Relaxed point defects in B2AsP (Pmc21)

Each is one defect in a periodic cell, named by the atoms that it adds and removes. Nearby atoms may have rearranged, and its site needn't be the most stable one. Unless it was free, the lattice is the bulk crystal's, which may come from another functional.

One P vacancy (As16B32P15, charge -1, atomic moments summing to 1 μB), loosely relaxed in r2SCAN+rVV10:
63
Lattice="-6.5392 5.6689 5.4266 -6.5392 5.6689 -5.4266 -6.5392 -5.6689 5.4266" pbc="T T T"
P -8.164 4.734 -3.403
B -6.535 3.818 -2.769
B -8.161 6.553 -2.668
P -11.444 0.928 -0.681
P -8.184 0.922 -0.687
P -4.904 0.899 -0.718
P -1.628 0.923 -0.687
As -9.817 3.808 -0.671
As -6.541 3.788 -0.694
P -11.445 6.595 -0.712
P -8.171 6.589 -0.69
B -6.542 1.816 -0.064
B -3.27 1.817 -0.064
B -11.445 4.806 -0.09
B -9.811 7.489 -0.06
B -9.812 1.836 -0.046
B -8.17 4.781 0.054
P -11.445 -0.933 2.024
P -8.188 -0.935 2.023
P -4.906 -0.924 2.024
As -13.067 1.906 2.029
As -9.823 1.907 2.029
As -6.548 1.872 2.012
As -3.266 1.872 2.011
P -14.732 4.74 2.03
P -8.159 4.74 2.032
As -13.067 7.481 2.015
As -9.821 7.484 2.016
B -9.815 -1.85 2.657
B -6.545 -1.828 2.662
B -3.266 -1.828 2.663
B -4.907 0.896 2.739
B -13.228 3.809 2.728
B -9.669 3.815 2.727
B -6.526 3.841 2.654
B -11.445 0.89 2.76
B -8.19 0.884 2.758
B -14.729 6.548 2.76
B -11.442 6.537 2.768
B -8.159 6.549 2.76
As -9.81 -1.879 4.732
P -11.445 0.925 4.738
P -8.179 0.92 4.736
As -16.35 3.793 4.734
As -13.089 3.802 4.731
As -9.801 3.799 4.731
As -6.54 3.793 4.735
As -6.533 -1.861 4.755
B -6.539 -3.833 5.38
B -13.08 1.829 5.376
B -9.81 1.827 5.377
B -6.54 1.82 5.367
B -11.445 -0.886 5.47
B -8.181 -0.889 5.479
B -17.984 4.782 5.472
B -14.721 4.786 5.481
B -11.444 4.773 5.476
B -8.171 4.786 5.482
P -11.445 -0.924 7.448
As -13.076 1.877 7.451
As -9.812 1.878 7.451
B -9.826 -1.828 8.08
B -11.444 0.887 8.191

One P vacancy (As16B32P15, charge -2, atomic moments summing to 0.5 μB), loosely relaxed in r2SCAN+rVV10:
63
Lattice="-6.5392 5.6689 5.4266 -6.5392 5.6689 -5.4266 -6.5392 -5.6689 5.4266" pbc="T T T"
P -8.184 4.734 -3.405
B -6.551 3.83 -2.781
B -8.176 6.531 -2.673
P -11.444 0.923 -0.685
P -8.176 0.922 -0.692
P -4.9 0.933 -0.705
P -1.632 0.923 -0.692
As -9.858 3.824 -0.661
As -6.551 3.791 -0.701
P -11.446 6.543 -0.681
P -8.175 6.586 -0.692
B -9.809 1.837 -0.056
B -6.542 1.824 -0.052
B -3.264 1.826 -0.051
B -9.819 7.483 -0.062
B -11.458 4.794 0.035
B -8.184 4.78 0.045
P -11.444 -0.934 2.019
P -8.169 -0.928 2.022
P -4.908 -0.922 2.019
As -13.081 1.872 2.021
As -9.814 1.886 2.021
As -6.547 1.878 2.021
As -3.266 1.875 2.02
P -14.712 4.737 2.016
P -8.179 4.741 2.02
As -13.063 7.507 2.015
As -9.815 7.518 2.015
B -9.796 -1.833 2.644
B -6.531 3.851 2.647
B -6.548 -1.84 2.661
B -3.266 -1.842 2.66
B -13.266 3.735 2.72
B -9.642 3.761 2.726
B -11.445 0.879 2.752
B -8.179 0.873 2.755
B -4.907 0.902 2.761
B -14.711 6.542 2.755
B -8.171 6.546 2.754
B -11.432 6.719 2.831
As -9.805 -1.878 4.724
P -11.444 0.92 4.732
P -8.176 0.919 4.734
As -16.348 3.789 4.727
As -13.082 3.795 4.714
As -9.803 3.796 4.717
As -6.541 3.79 4.727
As -6.505 -1.848 4.761
B -6.541 -3.833 5.371
B -13.077 1.826 5.373
B -9.812 1.826 5.373
B -6.533 1.815 5.365
B -11.447 -0.89 5.463
B -8.173 -0.89 5.469
B -17.983 4.779 5.467
B -14.714 4.784 5.477
B -11.442 4.787 5.463
B -8.175 4.785 5.477
P -11.444 -0.924 7.443
As -13.077 1.869 7.449
As -9.808 1.868 7.449
B -9.817 -1.819 8.073
B -11.442 0.879 8.188

One As vacancy (As15B32P16, charge -3, atomic moments summing to 0.9 μB), loosely relaxed in r2SCAN+rVV10:
63
Lattice="-6.5392 5.6689 5.4266 -6.5392 5.6689 -5.4266 -6.5392 -5.6689 5.4266" pbc="T T T"
P -8.088 4.743 -3.388
B -6.54 3.713 -2.785
B -7.419 6.37 -2.522
P -11.467 0.944 -0.671
P -8.196 0.926 -0.69
P -4.883 0.926 -0.689
P -1.612 0.944 -0.671
As -9.805 3.814 -0.69
As -6.54 3.759 -0.697
P -11.437 6.596 -0.715
P -8.073 6.576 -0.694
B -6.539 1.803 -0.055
B -9.783 7.483 -0.108
B -9.818 1.847 -0.045
B -3.261 1.847 -0.044
B -11.446 4.798 0.049
B -8.155 4.777 0.059
P -11.532 -0.924 2.037
P -8.183 -0.886 2.019
P -4.894 -0.886 2.02
As -9.959 1.863 2.034
As -6.537 1.877 2.018
As -3.114 1.863 2.034
P -14.712 4.731 2.026
P -11.445 4.731 2.026
P -8.177 4.75 2.025
As -13.078 7.458 2.013
As -9.804 7.567 2.002
B -9.803 3.837 2.638
B -9.834 -1.765 2.655
B -6.539 -1.772 2.677
B -3.246 -1.767 2.655
B -8.219 0.919 2.734
B -4.856 0.918 2.735
B -6.539 3.852 2.66
B -13.078 3.994 2.704
B -14.738 6.538 2.752
B -11.419 6.539 2.752
B -8.179 6.562 2.768
B -12.209 0.7 2.905
As -9.813 -1.854 4.737
P -11.548 0.907 4.731
P -8.18 0.927 4.711
As -16.354 3.796 4.727
As -13.079 3.807 4.728
As -9.804 3.795 4.727
As -6.539 3.803 4.737
As -6.539 -1.884 4.774
B -6.54 -3.837 5.278
B -9.836 1.814 5.317
B -6.539 1.815 5.355
B -11.464 -0.892 5.485
B -8.172 -0.87 5.475
B -13.079 1.856 5.463
B -17.99 4.793 5.483
B -14.727 4.793 5.472
B -11.43 4.793 5.472
B -8.168 4.792 5.484
As -9.814 1.896 7.427
P -11.44 -0.919 7.451
As -13.079 1.907 7.501
B -9.814 -1.832 8.065
B -11.44 0.893 8.194

One As vacancy (As15B32P16, charge -2, atomic moments summing to 0.5 μB), relaxed in r2SCAN+rVV10:
63
Lattice="-6.5392 5.6689 5.4266 -6.5392 5.6689 -5.4266 -6.5392 -5.6689 5.4266" pbc="T T T"
P -8.09 4.745 -3.398
B -6.54 3.725 -2.786
B -7.474 6.445 -2.603
P -11.467 0.935 -0.673
P -8.196 0.925 -0.681
P -4.882 0.926 -0.68
P -1.611 0.935 -0.673
As -9.808 3.813 -0.689
As -6.539 3.754 -0.696
P -11.434 6.588 -0.705
P -8.087 6.583 -0.699
B -6.539 1.805 -0.051
B -9.783 7.485 -0.093
B -9.826 1.843 -0.043
B -3.251 1.843 -0.043
B -8.154 4.775 0.049
B -11.447 4.79 0.056
P -11.531 -0.92 2.028
P -8.187 -0.895 2.026
P -4.891 -0.896 2.026
As -9.99 1.86 2.025
As -6.536 1.882 2.021
As -3.081 1.86 2.025
P -14.709 4.738 2.031
P -11.448 4.737 2.031
P -8.182 4.74 2.02
As -13.079 7.472 2.017
As -9.806 7.567 2.01
B -9.816 3.829 2.644
B -9.836 -1.767 2.66
B -6.539 -1.794 2.684
B -3.244 -1.771 2.66
B -8.236 0.911 2.744
B -4.837 0.91 2.745
B -6.539 3.85 2.657
B -13.078 4.016 2.722
B -12.161 0.775 2.822
B -14.735 6.545 2.759
B -11.422 6.546 2.759
B -8.182 6.559 2.766
As -9.811 -1.856 4.738
P -11.535 0.914 4.724
P -8.183 0.92 4.721
As -16.35 3.793 4.729
As -13.078 3.811 4.737
As -9.807 3.793 4.729
As -6.539 3.798 4.731
As -6.539 -1.899 4.785
B -6.539 -3.856 5.308
B -9.837 1.816 5.332
B -6.539 1.819 5.357
B -11.465 -0.893 5.476
B -8.171 -0.878 5.482
B -13.08 1.856 5.452
B -17.99 4.784 5.476
B -14.725 4.789 5.48
B -11.432 4.79 5.48
B -8.167 4.783 5.476
P -11.435 -0.929 7.446
As -9.813 1.896 7.435
As -13.078 1.894 7.494
B -9.8 -1.841 8.071
B -11.436 0.889 8.192

One As vacancy (As15B32P16, charge -4, atomic moments summing to 0.5 μB), loosely relaxed in r2SCAN+rVV10:
63
Lattice="-6.5392 5.6689 5.4266 -6.5392 5.6689 -5.4266 -6.5392 -5.6689 5.4266" pbc="T T T"
P -8.084 4.736 -3.387
B -6.54 3.694 -2.794
B -7.383 6.308 -2.484
P -11.464 0.943 -0.676
P -8.191 0.919 -0.697
P -4.888 0.919 -0.697
P -1.615 0.943 -0.676
As -9.81 3.816 -0.684
As -6.54 3.76 -0.701
P -11.436 6.595 -0.713
P -8.066 6.565 -0.694
B -9.811 1.846 -0.052
B -6.54 1.799 -0.056
B -3.268 1.846 -0.052
B -9.779 7.486 -0.11
B -11.447 4.804 0.056
B -8.159 4.776 0.064
P -11.535 -0.932 2.039
P -8.179 -0.874 2.02
P -4.898 -0.873 2.02
As -9.948 1.862 2.033
As -6.539 1.883 2.02
As -3.131 1.862 2.033
P -14.704 4.73 2.034
P -11.453 4.729 2.034
P -8.177 4.755 2.026
As -13.079 7.432 2.014
As -9.803 7.583 2.008
B -9.801 3.838 2.629
B -6.539 -1.763 2.673
B -9.83 -1.75 2.653
B -3.25 -1.75 2.654
B -8.21 0.925 2.735
B -4.868 0.926 2.736
B -6.54 3.869 2.661
B -13.078 4.043 2.704
B -14.748 6.528 2.75
B -11.41 6.528 2.749
B -8.176 6.568 2.763
B -12.239 0.639 2.943
As -9.809 -1.853 4.742
P -11.553 0.896 4.732
P -8.181 0.926 4.713
As -16.349 3.797 4.726
As -13.079 3.818 4.705
As -9.808 3.796 4.725
As -6.539 3.805 4.739
As -6.539 -1.87 4.773
B -6.54 -3.83 5.26
B -9.84 1.817 5.316
B -6.539 1.803 5.355
B -11.459 -0.893 5.491
B -8.171 -0.865 5.483
B -13.079 1.847 5.455
B -17.99 4.794 5.481
B -14.721 4.792 5.474
B -11.435 4.793 5.474
B -8.167 4.794 5.482
As -9.815 1.914 7.434
P -11.441 -0.914 7.453
As -13.079 1.91 7.493
B -9.817 -1.831 8.056
B -11.442 0.899 8.189

One B vacancy (As16B31P16, charge -3), relaxed in r2SCAN+rVV10:
63
Lattice="-6.5392 5.6689 5.4266 -6.5392 5.6689 -5.4266 -6.5392 -5.6689 5.4266" pbc="T T T"
P -8.179 4.75 -3.402
B -6.538 3.851 -2.764
B -8.199 6.543 -2.645
P -11.45 0.918 -0.686
P -8.181 0.932 -0.683
P -4.894 0.932 -0.684
P -1.627 0.917 -0.686
As -9.814 3.786 -0.685
As -6.538 3.829 -0.68
P -11.455 6.601 -0.684
P -8.204 6.608 -0.689
B -9.825 1.827 -0.056
B -6.538 1.846 -0.062
B -3.252 1.827 -0.056
B -9.83 7.479 -0.068
B -8.198 4.803 0.035
B -11.443 4.793 0.053
P -11.435 -0.918 2.025
P -8.16 -0.924 2.022
P -4.917 -0.925 2.022
As -13.078 1.877 2.042
As -9.811 1.872 2.021
As -6.538 1.876 2.022
As -3.267 1.872 2.021
P -14.705 4.752 2.033
P -11.449 4.751 2.033
P -8.178 4.763 2.022
As -13.078 7.545 2.028
As -9.795 7.535 2.02
B -6.539 -1.852 2.676
B -9.801 -1.831 2.658
B -3.275 -1.831 2.658
B -9.808 3.846 2.665
B -6.538 3.85 2.652
B -13.077 3.869 2.689
B -11.417 0.874 2.782
B -8.171 0.885 2.763
B -4.906 0.884 2.763
B -14.719 6.561 2.767
B -11.436 6.561 2.766
B -8.147 6.564 2.778
As -9.802 -1.882 4.741
As -6.538 -1.871 4.74
P -11.412 0.94 4.738
P -8.161 0.933 4.743
As -16.336 3.798 4.749
As -9.819 3.798 4.749
As -6.538 3.791 4.736
As -13.078 3.718 4.773
B -6.539 -3.84 5.395
B -9.786 1.81 5.359
B -6.538 1.819 5.369
B -11.418 -0.865 5.463
B -8.172 -0.876 5.479
B -17.983 4.781 5.474
B -14.689 4.805 5.463
B -11.467 4.804 5.463
B -8.172 4.781 5.473
As -13.078 1.862 7.328
P -11.437 -0.905 7.45
As -9.821 1.867 7.447
B -9.808 -1.823 8.092
B -11.469 0.897 8.205

One B vacancy (As16B31P16, charge -1), relaxed in r2SCAN+rVV10:
63
Lattice="-6.5392 5.6689 5.4266 -6.5392 5.6689 -5.4266 -6.5392 -5.6689 5.4266" pbc="T T T"
P -8.189 4.746 -3.389
B -6.55 3.833 -2.765
B -8.18 6.549 -2.658
P -11.446 0.881 -0.677
P -8.169 0.927 -0.686
P -4.907 0.931 -0.686
P -1.648 0.915 -0.685
As -9.983 3.771 -0.708
As -6.59 3.785 -0.697
P -11.432 6.591 -0.721
P -8.2 6.59 -0.681
B -9.826 1.819 -0.054
B -9.831 7.518 -0.065
B -6.549 1.837 -0.047
B -3.266 1.834 -0.048
B -8.292 4.798 0.066
P -11.446 -0.928 2.034
P -8.166 -0.923 2.038
P -4.909 -0.907 2.009
As -13.083 1.875 2.029
As -9.812 1.878 2.027
As -6.544 1.882 2.021
As -3.268 1.883 2.019
P -14.687 4.749 2.036
P -8.208 4.748 2.036
P -11.453 4.752 2.01
As -13.066 7.537 2.017
As -9.824 7.537 2.016
B -9.803 -1.837 2.661
B -6.53 -1.848 2.665
B -3.284 -1.845 2.661
B -13.057 3.84 2.692
B -9.841 3.842 2.687
B -6.555 3.845 2.66
B -11.446 0.879 2.763
B -8.173 0.88 2.767
B -4.904 0.92 2.754
B -11.446 6.531 2.781
B -14.705 6.555 2.767
B -8.186 6.552 2.768
As -9.765 -1.887 4.729
As -6.378 -1.92 4.727
P -11.443 0.921 4.736
P -8.146 0.918 4.744
As -16.334 3.802 4.743
As -9.807 3.783 4.748
As -6.554 3.795 4.743
As -13.087 3.786 4.75
B -6.538 -3.864 5.374
B -13.088 1.816 5.386
B -9.801 1.815 5.384
B -6.514 1.837 5.363
B -11.449 -0.871 5.482
B -8.066 -0.874 5.493
B -17.985 4.762 5.481
B -14.706 4.807 5.49
B -11.447 4.785 5.477
B -8.191 4.798 5.489
P -11.446 -0.925 7.456
As -13.081 1.863 7.458
As -9.811 1.865 7.457
B -9.798 -1.823 8.087
B -11.445 0.869 8.199

One B vacancy (As16B31P16, charge -2, atomic moments summing to 0.6 μB), relaxed in r2SCAN+rVV10:
63
Lattice="-6.5392 5.6689 5.4266 -6.5392 5.6689 -5.4266 -6.5392 -5.6689 5.4266" pbc="T T T"
P -8.187 4.742 -3.393
B -6.547 3.836 -2.764
B -8.179 6.549 -2.66
P -11.446 0.904 -0.677
P -8.167 0.917 -0.682
P -4.907 0.932 -0.678
P -1.647 0.916 -0.683
As -9.94 3.79 -0.687
As -6.572 3.795 -0.688
P -11.446 6.587 -0.712
P -8.197 6.587 -0.68
B -9.805 1.817 -0.064
B -9.834 7.506 -0.066
B -6.546 1.836 -0.047
B -3.268 1.835 -0.048
B -8.245 4.782 0.052
P -11.446 -0.928 2.029
P -8.168 -0.926 2.033
P -4.907 -0.917 2.018
As -13.084 1.877 2.022
As -9.81 1.877 2.021
As -6.543 1.878 2.025
As -3.271 1.879 2.023
P -14.694 4.744 2.029
P -8.199 4.743 2.029
P -11.446 4.751 2.007
As -13.065 7.535 2.021
As -9.825 7.534 2.02
B -9.806 -1.833 2.662
B -6.544 -1.844 2.668
B -3.271 -1.844 2.668
B -13.056 3.846 2.685
B -9.836 3.846 2.686
B -6.552 3.846 2.663
B -11.447 0.881 2.759
B -8.177 0.881 2.767
B -4.907 0.914 2.761
B -11.446 6.53 2.787
B -8.185 6.549 2.766
B -14.706 6.55 2.765
As -9.782 -1.876 4.737
As -6.417 -1.88 4.739
P -11.446 0.918 4.738
P -8.156 0.917 4.748
As -16.335 3.8 4.745
As -13.085 3.782 4.747
As -9.807 3.783 4.748
As -6.556 3.801 4.745
B -6.549 -3.853 5.363
B -13.088 1.812 5.382
B -9.805 1.812 5.382
B -6.519 1.837 5.362
B -11.446 -0.885 5.476
B -8.111 -0.887 5.478
B -17.985 4.772 5.474
B -14.701 4.795 5.485
B -11.446 4.781 5.48
B -8.192 4.795 5.486
P -11.446 -0.927 7.454
As -13.084 1.866 7.459
As -9.808 1.867 7.459
B -9.801 -1.823 8.09
B -11.446 0.874 8.196

One interstitial P atom (As16B32P17, charge +1), loosely relaxed in r2SCAN+rVV10:
65
Lattice="-6.5392 5.6689 5.4266 -6.5392 5.6689 -5.4266 -6.5392 -5.6689 5.4266" pbc="T T T"
P -8.185 4.8 -3.4
B -6.553 3.941 -2.766
B -8.181 6.576 -2.667
P -11.433 0.912 -0.692
P -8.143 0.91 -0.698
P -4.906 0.94 -0.696
P -1.628 0.931 -0.689
As -9.736 3.711 -0.667
As -6.494 3.806 -0.703
P -8.167 6.596 -0.686
P -11.457 6.67 -0.736
B -6.528 1.836 -0.058
B -3.262 1.842 -0.07
B -9.802 7.51 -0.056
B -9.785 1.765 -0.044
B -11.639 4.915 0.042
B -8.099 4.788 0.075
P -10.189 4.891 1.442
P -12.17 5.049 1.91
P -11.428 -0.898 2.024
P -8.148 -0.941 2.021
P -4.892 -0.916 2.002
As -9.737 1.786 2.019
As -13.063 1.86 2.022
As -6.508 1.872 2.015
As -3.26 1.901 2.012
P -14.791 4.74 2.026
As -9.799 7.546 2.02
As -13.129 7.686 2.017
P -7.9 4.719 2.06
B -6.52 -1.84 2.633
B -3.268 -1.807 2.64
B -9.797 -1.813 2.662
B -4.882 0.894 2.727
B -9.459 3.684 2.654
B -13.249 3.764 2.712
B -6.368 3.818 2.685
B -8.115 0.838 2.767
B -11.416 0.898 2.769
B -8.129 6.541 2.769
B -14.709 6.568 2.753
B -11.537 6.699 2.771
As -9.807 -1.86 4.725
As -6.579 -1.909 4.699
P -11.427 0.93 4.739
P -8.159 0.923 4.742
As -16.339 3.812 4.739
As -9.779 3.801 4.699
As -6.519 3.828 4.745
As -13.087 3.786 4.752
B -6.522 -3.851 5.376
B -13.068 1.82 5.374
B -9.795 1.835 5.365
B -6.548 1.878 5.365
B -11.431 4.787 5.421
B -11.418 -0.873 5.477
B -8.183 -0.889 5.474
B -17.968 4.792 5.485
B -14.699 4.783 5.481
B -8.171 4.807 5.475
As -13.052 1.87 7.447
P -11.383 -0.915 7.452
As -9.807 1.878 7.451
B -9.828 -1.812 8.093
B -11.428 0.885 8.188

One interstitial P atom (As16B32P17, charge +3), loosely relaxed in r2SCAN+rVV10:
65
Lattice="-6.5392 5.6689 5.4266 -6.5392 5.6689 -5.4266 -6.5392 -5.6689 5.4266" pbc="T T T"
P -8.17 4.757 -3.387
B -6.583 3.826 -2.733
B -8.167 6.559 -2.652
P -4.876 0.937 -0.679
P -1.632 0.937 -0.678
P -11.542 0.982 -0.744
P -8.046 0.985 -0.744
As -9.795 3.847 -0.696
As -6.524 3.818 -0.672
P -11.436 6.58 -0.683
P -8.153 6.579 -0.682
B -3.254 1.835 -0.052
B -9.791 1.857 -0.049
B -6.472 1.863 -0.025
B -9.794 7.432 -0.01
B -11.437 4.786 0.073
B -8.151 4.785 0.074
P -9.792 -0.016 0.644
P -4.879 -0.912 2.039
As -13.084 1.886 2.04
As -6.505 1.884 2.039
As -3.256 1.865 2.024
P -14.693 4.753 2.022
P -11.439 4.774 2.036
P -8.15 4.775 2.038
As -9.794 7.529 2.046
As -13.06 7.551 2.032
P -11.498 -0.946 2.099
P -8.093 -0.946 2.101
As -9.792 1.971 2.121
B -9.797 -1.846 2.668
B -6.466 -1.843 2.696
B -3.256 -1.814 2.665
B -13.064 3.853 2.662
B -9.795 3.938 2.699
B -6.526 3.852 2.661
B -14.702 6.562 2.728
B -11.454 0.904 2.78
B -8.135 0.903 2.783
B -4.884 0.89 2.774
B -11.438 6.567 2.777
B -8.149 6.568 2.778
As -16.335 3.664 4.653
As -13.017 3.777 4.724
As -6.571 3.776 4.722
As -9.795 -1.862 4.754
As -6.527 -1.851 4.756
P -11.427 0.942 4.757
P -8.162 0.942 4.759
As -9.795 3.826 4.757
B -6.576 -3.805 5.404
B -13.071 1.828 5.387
B -9.795 1.847 5.378
B -6.517 1.827 5.386
B -11.428 -0.868 5.474
B -8.164 -0.868 5.476
B -18.019 4.799 5.497
B -14.65 4.801 5.496
B -11.433 4.809 5.497
B -8.157 4.808 5.497
P -11.434 -0.917 7.447
As -13.066 1.883 7.46
As -9.796 1.894 7.452
B -9.794 -1.822 8.032
B -11.427 0.89 8.155

One interstitial P atom (As16B32P17, charge -1), loosely relaxed in r2SCAN+rVV10:
65
Lattice="-6.5392 5.6689 5.4266 -6.5392 5.6689 -5.4266 -6.5392 -5.6689 5.4266" pbc="T T T"
P -8.212 4.724 -3.437
B -6.57 3.801 -2.778
B -8.207 6.547 -2.709
As -9.969 3.689 -0.878
P -11.478 0.884 -0.692
P -8.201 0.901 -0.694
P -4.925 0.915 -0.702
As -6.603 3.761 -0.692
P -11.465 6.575 -0.682
P -8.22 6.553 -0.745
P -1.64 0.971 -0.612
B -8.373 4.664 -0.232
B -9.856 1.774 -0.08
B -6.569 1.806 -0.055
B -3.305 1.838 -0.035
B -11.501 4.763 0.034
B -9.819 7.474 -0.048
P -9.091 4.803 1.491
P -11.487 -0.958 2.04
P -8.2 -0.905 2.025
P -4.913 -0.861 1.972
As -9.886 1.778 2.007
As -13.104 1.869 2.034
As -6.57 1.889 2.026
As -3.291 1.904 2.031
P -14.737 4.743 2.022
P -11.59 4.697 2.017
As -13.08 7.507 2.034
As -9.767 7.494 2.039
P -7.246 5.234 2.112
B -3.346 -1.858 2.529
B -10.061 3.682 2.623
B -9.832 -1.831 2.659
B -6.527 -1.695 2.654
B -13.179 3.838 2.657
B -16.292 3.859 2.678
B -11.516 0.816 2.777
B -8.208 0.89 2.753
B -4.907 0.908 2.756
B -6.325 3.776 2.799
B -14.718 6.542 2.755
B -11.444 6.513 2.755
B -8.021 6.787 2.933
As -9.856 -1.874 4.73
As -6.594 -1.855 4.727
P -8.208 0.91 4.728
As -13.12 3.788 4.723
As -9.838 3.788 4.68
P -11.491 0.891 4.753
As -6.526 3.747 4.799
As -16.356 3.784 4.752
B -9.843 1.809 5.336
B -6.539 -3.829 5.399
B -13.122 1.809 5.386
B -6.566 1.787 5.394
B -11.469 4.786 5.435
B -8.187 4.78 5.429
B -11.499 -0.912 5.507
B -8.228 -0.891 5.472
B -18.001 4.76 5.503
B -14.735 4.778 5.482
As -9.807 1.852 7.402
P -11.343 -0.943 7.475
As -13.01 2.049 7.466
B -11.426 0.891 8.185

One interstitial P atom (As16B32P17, charge -3), loosely relaxed in r2SCAN+rVV10:
65
Lattice="-6.5392 5.6689 5.4266 -6.5392 5.6689 -5.4266 -6.5392 -5.6689 5.4266" pbc="T T T"
P -8.199 4.667 -3.377
B -6.524 3.814 -2.767
B -8.195 6.471 -2.681
P -11.464 0.93 -0.69
P -8.166 0.941 -0.691
As -6.536 3.779 -0.689
P -11.448 6.586 -0.68
P -8.205 6.577 -0.711
P -1.601 0.846 -0.614
P -4.943 0.859 -0.629
As -9.821 3.793 -0.605
B -9.84 7.63 -0.286
B -3.272 1.771 -0.096
B -9.818 1.805 -0.049
B -6.54 1.809 -0.025
B -11.491 4.78 0.108
B -8.148 4.773 0.099
P -11.495 -0.846 2.024
P -8.177 -0.806 2.046
As -13.136 1.844 2.05
As -6.482 1.836 2.05
As -9.82 1.883 2.034
As -3.267 1.852 2.008
P -14.721 4.75 1.999
As -13.004 7.499 2.036
P -4.902 -0.991 2.054
P -7.989 4.549 2.062
P -11.639 4.591 2.072
P -9.806 6.227 2.229
B -3.282 -1.877 2.717
B -6.586 -1.845 2.663
B -9.861 -1.582 2.676
B -13.237 3.762 2.691
B -9.821 3.844 2.652
B -6.382 3.753 2.675
B -4.884 0.807 2.764
B -11.481 0.928 2.771
B -8.145 0.96 2.783
B -14.677 6.556 2.753
B -8.016 6.245 2.931
B -11.561 6.33 2.891
As -16.375 3.911 4.588
As -9.82 -1.883 4.723
As -6.558 -1.884 4.74
P -11.465 0.924 4.746
As -9.821 3.773 4.734
P -8.175 0.932 4.752
As -13.128 3.775 4.774
As -6.522 3.77 4.752
B -6.548 -3.857 5.402
B -13.116 1.794 5.393
B -9.82 1.818 5.393
B -6.53 1.802 5.389
B -11.46 -0.887 5.459
B -8.174 -0.887 5.458
B -11.455 4.731 5.511
B -8.186 4.716 5.514
B -18.003 4.813 5.467
B -14.735 4.818 5.476
As -15.874 2.52 6.986
P -11.437 -0.919 7.425
As -13.144 1.814 7.476
As -9.808 1.842 7.485
B -9.811 -1.773 7.969
B -11.457 0.867 8.189

One interstitial P atom (As16B32P17, charge +2, atomic moments summing to 0.5 μB), loosely relaxed in r2SCAN+rVV10:
65
Lattice="-6.5392 5.6689 5.4266 -6.5392 5.6689 -5.4266 -6.5392 -5.6689 5.4266" pbc="T T T"
P -8.169 4.754 -3.383
B -6.573 3.834 -2.722
B -8.164 6.556 -2.651
P -4.861 0.934 -0.679
P -1.649 0.936 -0.679
P -11.565 1.02 -0.736
P -8.022 1.018 -0.736
As -6.52 3.818 -0.664
As -9.794 3.864 -0.684
P -11.449 6.577 -0.679
P -8.14 6.577 -0.68
B -9.795 1.877 -0.069
B -3.256 1.83 -0.048
B -6.443 1.867 -0.031
B -9.795 7.411 -0.013
B -11.449 4.792 0.076
B -8.139 4.793 0.076
P -9.795 -0.017 0.465
P -4.88 -0.916 2.044
As -13.081 1.88 2.038
As -6.507 1.881 2.038
As -3.257 1.862 2.025
P -14.691 4.754 2.03
P -11.436 4.769 2.041
P -8.153 4.77 2.04
As -9.794 7.527 2.046
As -13.057 7.557 2.037
P -11.49 -0.947 2.092
P -8.1 -0.947 2.092
As -9.794 1.941 2.101
B -9.795 -1.845 2.669
B -6.477 -1.835 2.705
B -3.255 -1.81 2.673
B -13.061 3.848 2.663
B -6.528 3.848 2.663
B -9.794 3.913 2.694
B -14.691 6.562 2.741
B -11.448 0.896 2.781
B -8.14 0.896 2.78
B -4.887 0.886 2.777
B -11.434 6.563 2.779
B -8.154 6.564 2.779
As -16.333 3.639 4.657
As -13.016 3.785 4.725
As -6.573 3.786 4.724
As -9.795 -1.865 4.753
As -6.53 -1.851 4.763
P -11.428 0.942 4.757
P -8.161 0.942 4.757
As -9.795 3.821 4.756
B -6.606 -3.802 5.396
B -13.071 1.835 5.391
B -9.795 1.844 5.385
B -6.518 1.835 5.391
B -11.426 -0.866 5.482
B -8.164 -0.865 5.482
B -18.045 4.803 5.518
B -14.623 4.804 5.517
B -11.425 4.809 5.499
B -8.165 4.809 5.498
P -11.436 -0.915 7.457
As -13.069 1.888 7.464
As -9.794 1.889 7.465
B -9.795 -1.828 8.042
B -11.435 0.893 8.168

One interstitial As atom (As17B32P16, charge +1), loosely relaxed in r2SCAN+rVV10:
65
Lattice="-6.5392 5.6689 5.4266 -6.5392 5.6689 -5.4266 -6.5392 -5.6689 5.4266" pbc="T T T"
P -8.22 4.781 -3.391
B -6.585 3.939 -2.75
B -8.219 6.547 -2.65
P -11.458 0.892 -0.675
P -8.165 0.893 -0.68
P -4.927 0.938 -0.671
P -1.651 0.916 -0.672
As -9.757 3.683 -0.677
As -6.519 3.797 -0.685
P -8.189 6.579 -0.67
P -11.471 6.65 -0.734
B -9.81 1.744 -0.029
B -6.554 1.828 -0.039
B -3.283 1.829 -0.049
B -11.582 4.859 -0.027
B -9.823 7.499 -0.046
B -8.128 4.776 0.097
P -10.162 4.891 1.416
As -12.237 5.044 1.917
P -11.453 -0.913 2.043
P -8.174 -0.95 2.04
P -4.919 -0.932 2.01
As -13.099 1.817 2.039
As -9.763 1.776 2.034
As -6.535 1.859 2.033
As -3.282 1.889 2.027
As -9.805 7.547 2.031
As -13.149 7.686 2.037
P -14.836 4.71 2.051
P -7.917 4.702 2.083
B -6.549 -1.857 2.644
B -3.292 -1.833 2.639
B -9.818 -1.821 2.68
B -4.905 0.883 2.732
B -9.493 3.677 2.656
B -6.392 3.801 2.707
B -8.139 0.826 2.787
B -11.44 0.882 2.787
B -13.339 3.683 2.762
B -14.728 6.547 2.772
B -8.148 6.527 2.786
B -11.529 6.754 2.81
As -9.828 -1.876 4.742
As -6.596 -1.927 4.709
As -9.809 3.786 4.706
P -11.45 0.913 4.756
P -8.179 0.905 4.764
As -16.368 3.8 4.756
As -13.122 3.759 4.784
As -6.543 3.808 4.765
B -6.546 -3.87 5.392
B -13.09 1.797 5.398
B -9.818 1.819 5.378
B -6.563 1.855 5.383
B -11.46 4.774 5.427
B -11.441 -0.889 5.494
B -8.2 -0.909 5.497
B -17.995 4.775 5.505
B -14.728 4.768 5.504
B -8.199 4.789 5.485
P -11.416 -0.932 7.469
As -13.073 1.851 7.466
As -9.83 1.854 7.464
B -9.871 -1.828 8.112
B -11.452 0.866 8.206
